Relaxed point defects in Zr3Ti5AlWO20 (P-1)

Each is one defect in a periodic cell, named by the atoms that it adds and removes. Nearby atoms may have rearranged, and its site needn't be the most stable one. Unless it was free, the lattice is the bulk crystal's, which may come from another functional.

One Ti vacancy (Al8O160Ti39W8Zr24), relaxed in r2SCAN:
239
Lattice="-0.097 10.7022 -0.0001 -0.3313 15.9735 -9.9845 -23.5932 0.0121 0.0017" pbc="T T T"
O -8.798 21.751 -9.883
O -8.809 16.443 -9.787
O -1.611 18.223 -9.846
O -18.008 19.21 -9.832
O -1.66 23.583 -9.835
O -18.067 24.528 -9.785
O -6.235 15.533 -9.705
O -22.775 16.466 -9.673
O -6.252 20.881 -9.702
O -22.827 21.816 -9.673
O -13.188 19.33 -9.617
O -8.619 24.494 -9.478
O -13.352 16.67 -9.449
O -8.609 19.179 -9.435
O -13.378 22.004 -9.397
O -13.339 24.783 -9.445
Ti -19.178 15.074 -9.151
O -4.066 16.623 -9.157
O -3.748 19.298 -9.179
Ti -19.183 20.418 -9.169
O -3.814 24.654 -9.178
Ti -21.521 17.737 -9.127
O -4.091 21.97 -9.15
Ti -21.548 23.069 -9.141
W -12.127 23.205 -8.894
Ti -9.627 15.009 -8.836
Zr -16.809 17.517 -8.762
Ti -9.735 20.445 -8.795
Zr -16.972 22.912 -8.776
Zr -23.851 14.746 -8.735
W -12.092 17.731 -8.667
Zr -23.897 20.105 -8.736
Al -14.58 15.132 -8.631
Al -14.498 20.431 -8.622
Zr -7.388 17.4 -8.528
Zr -7.479 22.746 -8.516
Ti -2.705 17.649 -8.351
O -20.509 14.048 -8.318
Ti -4.981 14.965 -8.319
O -20.234 16.719 -8.312
O -20.542 19.404 -8.309
Ti -4.984 20.337 -8.324
O -20.258 22.085 -8.293
Ti -2.749 23.015 -8.333
O -15.697 19.202 -8.088
O -15.612 13.794 -8.002
O -10.817 16.684 -7.956
O -11.142 19.369 -8.007
O -10.828 22.13 -7.963
O -11.078 14.015 -7.903
O -1.456 16.45 -7.787
O -18.038 21.105 -7.758
O -1.505 21.806 -7.783
O -22.649 12.977 -7.683
O -6.214 13.696 -7.686
O -18.092 15.688 -7.696
O -15.618 16.306 -7.738
O -22.697 18.337 -7.681
O -6.221 19.046 -7.716
O -15.511 21.753 -7.661
O -1.57 19.053 -7.352
O -1.528 13.705 -7.344
O -8.694 15.559 -7.329
O -18.02 18.307 -7.283
O -8.746 20.932 -7.302
O -17.959 12.978 -7.245
O -22.732 15.565 -7.176
O -6.189 16.276 -7.195
O -22.773 20.919 -7.177
O -6.246 21.632 -7.202
O -13.32 15.297 -7.094
O -13.027 18.015 -7.135
O -12.968 12.648 -6.993
O -8.51 12.795 -6.951
O -8.515 18.141 -6.986
O -13.451 20.556 -7.008
O -3.676 12.602 -6.672
O -3.99 15.276 -6.667
Ti -19.213 17.029 -6.653
O -3.7 17.947 -6.678
O -4.039 20.633 -6.659
Ti -19.135 11.687 -6.647
Ti -21.444 14.34 -6.628
Ti -21.481 19.697 -6.638
Zr -16.62 14.746 -6.447
Al -9.642 16.885 -6.353
Zr -16.701 19.883 -6.407
Al -9.695 11.542 -6.345
W -12.178 14.293 -6.26
Ti -14.442 11.581 -6.187
Zr -23.784 11.913 -6.235
Zr -23.844 17.264 -6.237
Zr -7.302 19.796 -6.152
Zr -7.304 14.449 -6.09
W -12.168 19.464 -6.09
Ti -2.622 14.28 -5.853
Ti -2.661 19.635 -5.866
O -20.095 10.036 -5.818
Ti -4.954 11.597 -5.796
O -20.45 12.704 -5.798
O -20.175 15.382 -5.808
Ti -4.953 16.916 -5.807
O -20.521 18.056 -5.811
O -10.791 9.97 -5.561
O -15.501 12.903 -5.554
O -10.819 15.351 -5.595
O -15.667 18.415 -5.565
O -10.908 17.94 -5.534
O -1.345 10.164 -5.29
O -10.963 12.673 -5.333
O -1.401 15.513 -5.288
O -22.565 8.386 -5.182
O -17.946 11.164 -5.219
O -6.211 12.805 -5.164
O -22.617 13.73 -5.181
O -18.049 16.519 -5.217
O -6.206 18.158 -5.207
O -15.37 10.364 -5.057
O -15.573 15.693 -5.024
O -1.484 12.905 -4.854
O -8.634 16.432 -4.891
O -1.526 18.259 -4.853
O -17.857 8.536 -4.802
O -8.73 11.131 -4.797
O -17.824 13.909 -4.796
O -6.087 10.208 -4.727
O -22.632 11.149 -4.676
O -6.122 15.568 -4.7
O -22.692 16.501 -4.678
O -13.056 14.029 -4.606
O -8.387 8.479 -4.487
O -13.115 8.757 -4.464
O -13.18 11.333 -4.423
O -8.49 13.862 -4.437
O -3.559 8.64 -4.186
Ti -19.032 9.752 -4.189
O -3.919 11.313 -4.167
O -3.627 13.984 -4.182
Ti -19.055 15.096 -4.184
O -13.2 16.618 -4.249
O -3.96 16.655 -4.156
Zr -16.46 6.875 -4.107
Ti -21.326 7.047 -4.115
Ti -21.367 12.404 -4.105
W -11.925 7.178 -3.913
Zr -16.671 12.243 -3.926
Ti -9.514 9.67 -3.805
Al -14.444 15.203 -3.751
Ti -9.6 15.172 -3.846
Zr -23.704 9.437 -3.739
W -11.907 12.399 -3.736
Zr -23.752 14.793 -3.735
Zr -7.174 6.724 -3.552
Al -14.333 9.806 -3.576
Zr -7.344 12.098 -3.498
Ti -2.516 6.989 -3.351
Ti -4.804 9.684 -3.352
Ti -2.561 12.345 -3.352
O -20.019 6.051 -3.308
O -20.358 8.733 -3.322
O -20.057 11.411 -3.29
O -20.402 14.08 -3.32
Ti -4.885 14.994 -3.31
O -10.552 6.088 -3.018
O -15.432 8.521 -2.979
O -10.947 8.699 -2.953
O -15.462 13.877 -3.027
O -10.719 11.38 -2.886
O -11.001 14.026 -2.922
O -1.263 5.788 -2.792
O -1.315 11.14 -2.792
O -17.888 4.903 -2.674
O -22.504 7.668 -2.683
O -6.013 8.373 -2.731
O -17.868 10.347 -2.741
O -15.326 11.121 -2.667
O -22.554 13.021 -2.682
O -6.143 13.748 -2.691
O -15.304 5.734 -2.619
O -8.488 4.916 -2.354
O -1.379 8.389 -2.352
O -1.433 13.739 -2.359
O -17.719 7.55 -2.337
O -8.571 10.271 -2.308
O -17.762 12.918 -2.303
O -22.526 4.908 -2.186
O -5.99 5.626 -2.2
O -22.573 10.252 -2.184
O -6.067 10.961 -2.212
O -12.932 12.716 -2.11
O -13.11 4.62 -2.043
O -12.848 7.32 -1.979
O -8.292 7.501 -2.007
O -13.186 9.963 -2.003
O -8.452 12.835 -1.941
O -3.795 4.615 -1.667
Ti -18.923 6.358 -1.701
O -3.508 7.287 -1.676
O -3.854 9.971 -1.675
O -3.575 12.642 -1.686
Ti -21.215 3.7 -1.64
Ti -21.277 9.026 -1.64
Ti -19.001 11.707 -1.64
Zr -16.509 3.9 -1.472
Zr -16.634 9.213 -1.492
Al -9.474 6.258 -1.426
Al -9.583 11.588 -1.266
W -11.899 3.615 -1.231
Ti -14.355 6.318 -1.17
Zr -23.654 6.603 -1.243
Zr -7.097 9.129 -1.176
Ti -14.37 11.571 -1.156
Zr -23.696 11.95 -1.247
Zr -7.123 3.822 -1.094
W -11.951 8.816 -1.099
Ti -2.426 3.62 -0.872
Ti -2.481 8.972 -0.869
O -20.229 2.04 -0.826
O -19.962 4.726 -0.789
Ti -4.779 6.272 -0.803
O -20.278 7.385 -0.831
O -19.988 10.07 -0.821
Ti -4.842 11.624 -0.815
O -10.623 4.723 -0.6
O -15.369 2.128 -0.529
O -10.671 7.301 -0.493
O -15.457 7.506 -0.483
O -10.651 10.02 -0.53
O -10.805 2.023 -0.425
O -1.206 4.855 -0.301
O -1.257 10.205 -0.3
O -17.727 0.457 -0.218
O -5.997 2.154 -0.207
O -22.406 3.079 -0.194
O -15.1 4.871 -0.184
O -17.76 5.826 -0.237
O -6.023 7.502 -0.187
O -22.457 8.425 -0.195
O -15.231 10.192 -0.226
